Relaxed surfaces of PrRhNiAs2 (P4/nmm)

Miller indices refer to the conventional cell with roughly a = 4.2 Å, c = 9.7 Å. A slab's termination, or an adsorbate's site, needn't be the most stable one. Unless it was free, the lattice is the bulk crystal's, which may come from another functional.

A (112) slab with H added as an adsorbate (As24HNi12Pr12Rh12), relaxed in RPBE with the first 36 atoms held:
61
Lattice="6.0537 0 0 0 23.1492 0 0 0 22.1124" pbc="T T F"
Ni 1.513 5.167 6.846
As 1.513 11.193 6.809
Ni 1.513 16.742 6.846
As 1.513 22.768 6.809
As 3.107 3.454 6.866
As 5.974 3.454 6.866
As 3.107 15.029 6.866
As 5.974 15.029 6.866
Pr 4.54 6.322 7.295
Pr 4.54 17.897 7.295
Pr 4.54 0.657 7.372
Pr 4.54 12.231 7.372
Rh 0.083 9.322 7.511
Rh 2.944 9.322 7.511
Rh 0.083 20.896 7.511
Rh 2.944 20.896 7.511
As 1.513 7.288 7.742
As 1.513 18.862 7.742
Ni 1.513 1.805 7.864
Ni 1.513 13.379 7.864
Ni 4.54 3.557 8.925
Ni 4.54 15.132 8.925
As 4.54 9.638 9.314
As 4.54 21.213 9.314
Pr 1.513 4.582 9.666
Pr 1.513 16.157 9.666
As 3.039 1.83 9.806
As 6.041 1.83 9.806
Rh 0.005 7.617 9.806
Rh 3.022 7.617 9.806
As 3.039 13.404 9.806
As 6.041 13.404 9.806
Rh 0.005 19.192 9.806
Rh 3.022 19.192 9.806
Pr 1.513 10.652 9.947
Pr 1.513 22.227 9.947
As 4.54 5.592 10.267
As 4.54 17.169 10.299
Ni 4.54 0.101 10.683
Ni 4.54 11.68 10.685
Ni 1.513 13.435 11.745
Ni 1.513 1.864 11.755
As 1.513 7.967 11.881
As 1.513 19.525 11.871
Rh 0.084 17.49 12.102
Rh 2.943 17.49 12.103
Pr 4.54 3.001 12.245
Rh 0.064 5.936 12.177
Rh 2.963 5.936 12.177
Pr 4.54 14.58 12.239
Pr 4.54 8.94 12.321
Pr 4.54 20.488 12.319
As 3.117 0.206 12.749
As 5.964 0.206 12.749
As 1.513 4.039 12.788
Ni 1.513 10.094 12.757
As 3.114 11.796 12.754
As 5.967 11.796 12.754
As 1.513 15.618 12.802
Ni 1.513 21.65 12.758
H 4.54 6.352 12.962

A (112) slab with H added as an adsorbate (As24HNi12Pr12Rh12), relaxed in RPBE with the first 36 atoms held:
61
Lattice="6.0537 0 0 0 23.1492 0 0 0 22.1124" pbc="T T F"
Ni 1.513 5.167 6.846
As 1.513 11.193 6.809
Ni 1.513 16.742 6.846
As 1.513 22.768 6.809
As 3.107 3.454 6.866
As 5.974 3.454 6.866
As 3.107 15.029 6.866
As 5.974 15.029 6.866
Pr 4.54 6.322 7.295
Pr 4.54 17.897 7.295
Pr 4.54 0.657 7.372
Pr 4.54 12.231 7.372
Rh 0.083 9.322 7.511
Rh 2.944 9.322 7.511
Rh 0.083 20.896 7.511
Rh 2.944 20.896 7.511
As 1.513 7.288 7.742
As 1.513 18.862 7.742
Ni 1.513 1.805 7.864
Ni 1.513 13.379 7.864
Ni 4.54 3.557 8.925
Ni 4.54 15.132 8.925
As 4.54 9.638 9.314
As 4.54 21.213 9.314
Pr 1.513 4.582 9.666
Pr 1.513 16.157 9.666
As 3.039 1.83 9.806
As 6.041 1.83 9.806
Rh 0.005 7.617 9.806
Rh 3.022 7.617 9.806
As 3.039 13.404 9.806
As 6.041 13.404 9.806
Rh 0.005 19.192 9.806
Rh 3.022 19.192 9.806
Pr 1.513 10.652 9.947
Pr 1.513 22.227 9.947
As 4.538 5.585 10.287
As 4.541 17.166 10.296
Ni 4.54 0.095 10.688
Ni 4.57 11.647 10.694
Ni 1.514 1.858 11.749
Ni 1.479 13.456 11.727
As 1.498 7.914 11.839
As 1.516 19.519 11.869
Rh 0.065 5.905 12.101
Rh 2.938 5.899 12.086
Rh 0.079 17.49 12.102
Rh 2.943 17.479 12.098
Pr 4.542 2.98 12.242
Pr 4.557 14.58 12.24
Pr 4.542 20.492 12.32
Pr 4.555 8.944 12.386
As 3.105 0.202 12.75
As 5.977 0.2 12.749
As 0.104 11.658 12.682
As 3.071 11.865 12.682
As 1.505 4.041 12.81
As 1.508 15.621 12.811
Ni 1.516 21.636 12.764
Ni 1.744 9.915 13.003
H 2.729 9.177 13.946

A (112) slab with H added as an adsorbate (As24HNi12Pr12Rh12), relaxed in RPBE with the first 36 atoms held:
61
Lattice="6.0537 0 0 0 23.1492 0 0 0 22.1124" pbc="T T F"
Ni 1.513 5.167 6.846
As 1.513 11.193 6.809
Ni 1.513 16.742 6.846
As 1.513 22.768 6.809
As 3.107 3.454 6.866
As 5.974 3.454 6.866
As 3.107 15.029 6.866
As 5.974 15.029 6.866
Pr 4.54 6.322 7.295
Pr 4.54 17.897 7.295
Pr 4.54 0.657 7.372
Pr 4.54 12.231 7.372
Rh 0.083 9.322 7.511
Rh 2.944 9.322 7.511
Rh 0.083 20.896 7.511
Rh 2.944 20.896 7.511
As 1.513 7.288 7.742
As 1.513 18.862 7.742
Ni 1.513 1.805 7.864
Ni 1.513 13.379 7.864
Ni 4.54 3.557 8.925
Ni 4.54 15.132 8.925
As 4.54 9.638 9.314
As 4.54 21.213 9.314
Pr 1.513 4.582 9.666
Pr 1.513 16.157 9.666
As 3.039 1.83 9.806
As 6.041 1.83 9.806
Rh 0.005 7.617 9.806
Rh 3.022 7.617 9.806
As 3.039 13.404 9.806
As 6.041 13.404 9.806
Rh 0.005 19.192 9.806
Rh 3.022 19.192 9.806
Pr 1.513 10.652 9.947
Pr 1.513 22.227 9.947
As 4.54 5.583 10.288
As 4.54 17.166 10.298
Ni 4.54 0.096 10.687
Ni 4.54 11.658 10.663
Ni 1.513 1.863 11.749
Ni 1.513 13.44 11.742
As 1.513 7.92 11.834
As 1.513 19.516 11.87
Rh 0.077 5.911 12.094
Rh 2.95 5.911 12.094
Rh 0.082 17.481 12.1
Rh 2.945 17.481 12.1
Pr 4.54 2.984 12.243
Pr 4.54 14.556 12.24
Pr 4.54 20.491 12.319
Pr 4.54 8.954 12.41
As 3.104 0.202 12.748
As 5.976 0.202 12.748
As 3.03 11.738 12.673
As 6.051 11.738 12.673
As 1.513 4.048 12.81
As 1.513 15.613 12.807
Ni 1.513 21.635 12.762
Ni 1.513 9.909 13.002
H 1.513 9.02 14.224

A (112) slab with OH added as an adsorbate (As24HNi12OPr12Rh12), relaxed in RPBE with the first 36 atoms held:
62
Lattice="6.0537 0 0 0 23.1492 0 0 0 22.1124" pbc="T T F"
Ni 1.513 5.167 6.846
As 1.513 11.193 6.809
Ni 1.513 16.742 6.846
As 1.513 22.768 6.809
As 3.107 3.454 6.866
As 5.974 3.454 6.866
As 3.107 15.029 6.866
As 5.974 15.029 6.866
Pr 4.54 6.322 7.295
Pr 4.54 17.897 7.295
Pr 4.54 0.657 7.372
Pr 4.54 12.231 7.372
Rh 0.083 9.322 7.511
Rh 2.944 9.322 7.511
Rh 0.083 20.896 7.511
Rh 2.944 20.896 7.511
As 1.513 7.288 7.742
As 1.513 18.862 7.742
Ni 1.513 1.805 7.864
Ni 1.513 13.379 7.864
Ni 4.54 3.557 8.925
Ni 4.54 15.132 8.925
As 4.54 9.638 9.314
As 4.54 21.213 9.314
Pr 1.513 4.582 9.666
Pr 1.513 16.157 9.666
As 3.039 1.83 9.806
As 6.041 1.83 9.806
Rh 0.005 7.617 9.806
Rh 3.022 7.617 9.806
As 3.039 13.404 9.806
As 6.041 13.404 9.806
Rh 0.005 19.192 9.806
Rh 3.022 19.192 9.806
Pr 1.513 10.652 9.947
Pr 1.513 22.227 9.947
As 4.545 5.583 10.291
As 4.539 17.167 10.295
Ni 4.541 0.096 10.687
Ni 4.503 11.645 10.693
Ni 1.545 13.451 11.723
Ni 1.515 1.861 11.751
As 1.561 7.918 11.805
As 1.51 19.522 11.87
Rh 0.098 5.911 12.09
Rh 2.97 5.904 12.109
Rh 0.085 17.479 12.097
Rh 2.946 17.491 12.101
Pr 4.543 2.984 12.239
Pr 4.53 14.593 12.236
Pr 4.538 20.493 12.319
Pr 4.533 8.931 12.504
As 3.105 0.203 12.749
As 2.892 11.64 12.669
As 6.002 11.867 12.663
As 5.974 0.205 12.751
As 1.521 4.048 12.809
As 1.521 15.618 12.809
Ni 1.51 21.64 12.762
Ni 1.309 9.899 13.071
O 0.017 8.959 14.291
H 0.401 8.122 14.604

A (112) slab with OH added as an adsorbate (As24HNi12OPr12Rh12), relaxed in RPBE with the first 36 atoms held:
62
Lattice="6.0537 0 0 0 23.1492 0 0 0 22.1124" pbc="T T F"
Ni 1.513 5.167 6.846
As 1.513 11.193 6.809
Ni 1.513 16.742 6.846
As 1.513 22.768 6.809
As 3.107 3.454 6.866
As 5.974 3.454 6.866
As 3.107 15.029 6.866
As 5.974 15.029 6.866
Pr 4.54 6.322 7.295
Pr 4.54 17.897 7.295
Pr 4.54 0.657 7.372
Pr 4.54 12.231 7.372
Rh 0.083 9.322 7.511
Rh 2.944 9.322 7.511
Rh 0.083 20.896 7.511
Rh 2.944 20.896 7.511
As 1.513 7.288 7.742
As 1.513 18.862 7.742
Ni 1.513 1.805 7.864
Ni 1.513 13.379 7.864
Ni 4.54 3.557 8.925
Ni 4.54 15.132 8.925
As 4.54 9.638 9.314
As 4.54 21.213 9.314
Pr 1.513 4.582 9.666
Pr 1.513 16.157 9.666
As 3.039 1.83 9.806
As 6.041 1.83 9.806
Rh 0.005 7.617 9.806
Rh 3.022 7.617 9.806
As 3.039 13.404 9.806
As 6.041 13.404 9.806
Rh 0.005 19.192 9.806
Rh 3.022 19.192 9.806
Pr 1.513 10.652 9.947
Pr 1.513 22.227 9.947
As 4.541 5.582 10.292
As 4.54 17.169 10.298
Ni 4.54 0.097 10.685
Ni 4.54 11.682 10.681
Ni 1.513 13.444 11.737
Ni 1.514 1.855 11.751
As 1.515 7.943 11.845
As 1.513 19.527 11.87
Rh 0.091 5.9 12.078
Rh 2.935 5.899 12.076
Rh 0.084 17.491 12.102
Rh 2.943 17.491 12.102
Pr 4.54 2.992 12.241
Pr 4.54 14.596 12.246
Pr 4.54 20.49 12.323
As 3.11 0.204 12.75
As 5.97 0.205 12.75
Ni 1.514 10.093 12.696
As 3.109 11.808 12.721
As 5.972 11.808 12.721
As 1.514 4.033 12.804
Pr 4.545 8.849 12.777
As 1.513 15.622 12.803
Ni 1.512 21.646 12.758
O 4.591 8.393 14.863
H 4.669 8.232 15.81
